Relaxed structures: Fm-3m Ag(100) on Pbcn MgTe2O5(010)

10 cells of Ag(100) on 2 of MgTe2O5(010), with [011] along [001]; the film is strained by +2.9% and +0.0% in the plane and −2.0% along its normal. The learned potential PET-MAD placed the film on the substrate, for up to three pairs of terminations. DFT then relaxed up to 6 Å on each side of the interface, with the rest of the substrate held and the rest of the film rigid, and the same atoms of each slab alone.

The interface (Ag60Mg16O80Te32), relaxed in r2SCAN+rVV10:
188
Lattice="5.9394 0 0 0 14.4342 0 0 0 46.08" pbc="T T F"
O 0.073 1.145 6.912
O 2.891 6.09 6.917
O 0.073 8.362 6.912
O 2.891 13.307 6.917
O 1.482 3.613 6.963
O 1.482 10.83 6.963
Mg 4.453 0.008 7.268
Mg 4.453 7.225 7.268
Te 0.037 2.694 7.93
Te 2.926 4.534 7.923
Te 0.037 9.911 7.93
Te 2.926 11.751 7.923
O 3.909 1.411 8.537
O 4.997 5.818 8.532
O 3.909 8.628 8.537
O 4.997 13.036 8.532
O 1.053 2.221 9.462
O 1.913 4.995 9.462
O 1.053 9.438 9.462
O 1.913 12.212 9.462
Te 2.944 0.961 10.078
Te 0.027 6.255 10.075
Te 2.944 8.178 10.078
Te 0.027 13.472 10.075
O 4.457 0.005 11.005
O 3.236 2.546 11.016
O 5.671 4.669 11.012
O 4.457 7.222 11.005
O 3.236 9.764 11.016
O 5.671 11.886 11.012
Mg 1.484 3.606 11.07
Mg 1.484 10.823 11.07
Mg 4.455 3.609 12.303
Mg 4.455 10.826 12.303
O 1.485 0 12.356
O 0.295 2.534 12.403
O 2.674 4.683 12.403
O 1.485 7.217 12.356
O 0.295 9.751 12.403
O 2.674 11.9 12.403
Te 0.035 0.96 13.345
Te 2.935 6.257 13.345
Te 0.035 8.177 13.345
Te 2.935 13.474 13.345
O 4.059 2.232 13.871
O 4.85 4.985 13.871
O 4.059 9.449 13.871
O 4.85 12.202 13.871
O 1.09 1.376 14.833
O 1.88 5.841 14.833
O 1.09 8.594 14.833
O 1.88 13.058 14.833
Te 3.004 2.648 15.358
Te 5.905 4.569 15.358
Te 3.004 9.865 15.358
Te 5.905 11.786 15.358
O 3.265 1.075 16.3
O 4.455 3.609 16.347
O 5.644 6.142 16.3
O 3.265 8.292 16.3
O 4.455 10.826 16.347
O 5.644 13.359 16.3
Mg 1.485 0 16.4
Mg 1.485 7.217 16.4
Mg 4.455 0 17.596
O 1.485 3.609 17.649
Mg 4.455 7.217 17.596
O 1.485 10.826 17.649
O 0.295 1.075 17.696
O 2.674 6.142 17.696
O 0.295 8.292 17.696
O 2.674 13.359 17.696
Te 0.035 2.648 18.639
Te 2.935 4.569 18.639
Te 0.035 9.865 18.639
Te 2.935 11.786 18.639
O 4.059 1.376 19.164
O 4.85 5.841 19.164
O 4.059 8.594 19.164
O 4.85 13.058 19.164
O 1.09 2.232 20.126
O 1.88 4.985 20.126
O 1.09 9.449 20.126
O 1.88 12.202 20.126
Te 3.004 0.96 20.651
Te 5.905 6.257 20.651
Te 3.004 8.177 20.651
Te 5.905 13.474 20.651
O 4.455 0 21.641
O 3.265 2.534 21.594
O 5.644 4.683 21.594
O 4.455 7.217 21.641
O 3.265 9.751 21.594
O 5.644 11.9 21.594
Mg 1.485 3.609 21.694
Mg 1.485 10.826 21.694
Mg 4.455 3.61 22.933
Mg 4.454 10.828 22.907
O 0.281 2.535 23.002
O 2.686 4.683 23.007
O 1.49 7.221 22.996
O 0.276 9.75 22.977
O 2.692 11.903 22.974
O 1.468 14.424 22.992
Te 5.929 0.959 23.939
Te 2.977 6.258 23.944
Te 5.929 8.179 23.922
Te 2.977 13.472 23.922
O 3.999 2.246 24.498
O 4.906 4.982 24.504
O 4.022 9.466 24.493
O 4.882 12.2 24.485
O 0.973 8.644 25.443
O 1.999 13.004 25.445
O 0.987 1.375 25.467
O 1.99 5.846 25.479
Te 2.982 2.652 26.034
Te 5.914 4.571 26.047
Te 2.973 9.941 25.987
Te 5.908 11.731 26
Mg 1.47 7.271 26.808
Mg 1.505 14.387 26.8
O 3.22 1.035 26.925
O 5.685 6.189 26.94
O 4.444 3.615 26.953
O 3.151 8.383 26.982
O 4.427 10.855 26.97
O 5.745 13.306 26.964
Ag 4.369 0.711 29.151
Ag 4.369 6.451 29.151
Ag 1.398 9.346 29.233
Ag 4.421 9.316 29.169
Ag 1.401 12.259 29.228
Ag 4.313 12.277 29.17
Ag 1.407 3.58 29.263
Ag 4.37 3.585 29.305
Ag 1.374 0.741 29.422
Ag 1.425 6.424 29.412
Ag 5.808 2.149 31.248
Ag 2.929 5.019 31.245
Ag 2.94 7.929 31.193
Ag 5.831 7.923 31.198
Ag 2.906 10.795 31.161
Ag 5.829 10.805 31.159
Ag 2.908 13.675 31.197
Ag 5.794 13.669 31.195
Ag 2.918 2.147 31.258
Ag 5.826 5.02 31.258
Ag 1.392 0.68 33.189
Ag 4.365 0.678 33.228
Ag 1.4 3.583 33.219
Ag 4.369 3.584 33.249
Ag 1.407 6.486 33.19
Ag 4.373 6.488 33.227
Ag 1.403 9.365 33.182
Ag 4.374 9.37 33.202
Ag 1.393 12.235 33.181
Ag 4.364 12.23 33.205
Ag 2.884 2.14 35.209
Ag 5.854 2.14 35.209
Ag 2.884 5.027 35.209
Ag 5.854 5.027 35.209
Ag 2.884 7.913 35.209
Ag 5.854 7.913 35.209
Ag 2.884 10.8 35.209
Ag 5.854 10.8 35.209
Ag 2.884 13.687 35.209
Ag 5.854 13.687 35.209
Ag 1.397 0.694 37.218
Ag 4.367 0.694 37.218
Ag 1.397 3.58 37.218
Ag 4.367 3.58 37.218
Ag 1.397 6.467 37.218
Ag 4.367 6.467 37.218
Ag 1.397 9.354 37.218
Ag 4.367 9.354 37.218
Ag 1.397 12.241 37.218
Ag 4.367 12.241 37.218
Ag 2.88 2.139 39.181
Ag 5.85 2.139 39.181
Ag 2.88 5.026 39.181
Ag 5.85 5.026 39.181
Ag 2.88 7.913 39.181
Ag 5.85 7.913 39.181
Ag 2.88 10.8 39.181
Ag 5.85 10.8 39.181
Ag 2.88 13.686 39.181
Ag 5.85 13.686 39.181

The strained slab of Fm-3m Ag(100) alone (Ag60), relaxed in r2SCAN+rVV10:
60
Lattice="5.9394 0 0 0 14.4342 0 0 0 23.04" pbc="T T F"
Ag 1.397 0.7 6.549
Ag 4.367 0.7 6.549
Ag 1.397 3.587 6.549
Ag 4.367 3.587 6.549
Ag 1.397 6.474 6.549
Ag 4.367 6.474 6.549
Ag 1.397 9.36 6.549
Ag 4.367 9.36 6.549
Ag 1.397 12.247 6.549
Ag 4.367 12.247 6.549
Ag 2.883 2.142 8.512
Ag 5.853 2.142 8.512
Ag 2.883 5.029 8.512
Ag 5.853 5.029 8.512
Ag 2.883 7.915 8.512
Ag 5.853 7.915 8.512
Ag 2.883 10.802 8.512
Ag 5.853 10.802 8.512
Ag 2.883 13.689 8.512
Ag 5.853 13.689 8.512
Ag 1.399 0.698 10.521
Ag 4.368 0.698 10.521
Ag 1.399 3.585 10.521
Ag 4.368 3.585 10.521
Ag 1.399 6.472 10.521
Ag 4.368 6.472 10.521
Ag 1.399 9.359 10.521
Ag 4.368 9.359 10.521
Ag 1.399 12.246 10.521
Ag 4.368 12.246 10.521
Ag 2.885 2.142 12.519
Ag 5.855 2.142 12.519
Ag 2.885 5.029 12.519
Ag 5.855 5.029 12.519
Ag 2.885 7.916 12.519
Ag 5.855 7.916 12.519
Ag 2.885 10.803 12.519
Ag 5.855 10.803 12.519
Ag 2.885 13.69 12.519
Ag 5.855 13.69 12.519
Ag 1.398 0.696 14.528
Ag 4.367 0.696 14.528
Ag 1.398 3.583 14.528
Ag 4.367 3.583 14.528
Ag 1.398 6.47 14.528
Ag 4.367 6.47 14.528
Ag 1.398 9.357 14.528
Ag 4.367 9.357 14.528
Ag 1.398 12.244 14.528
Ag 4.367 12.244 14.528
Ag 2.881 2.142 16.491
Ag 5.851 2.142 16.491
Ag 2.881 5.029 16.491
Ag 5.851 5.029 16.491
Ag 2.881 7.915 16.491
Ag 5.851 7.915 16.491
Ag 2.881 10.802 16.491
Ag 5.851 10.802 16.491
Ag 2.881 13.689 16.491
Ag 5.851 13.689 16.491
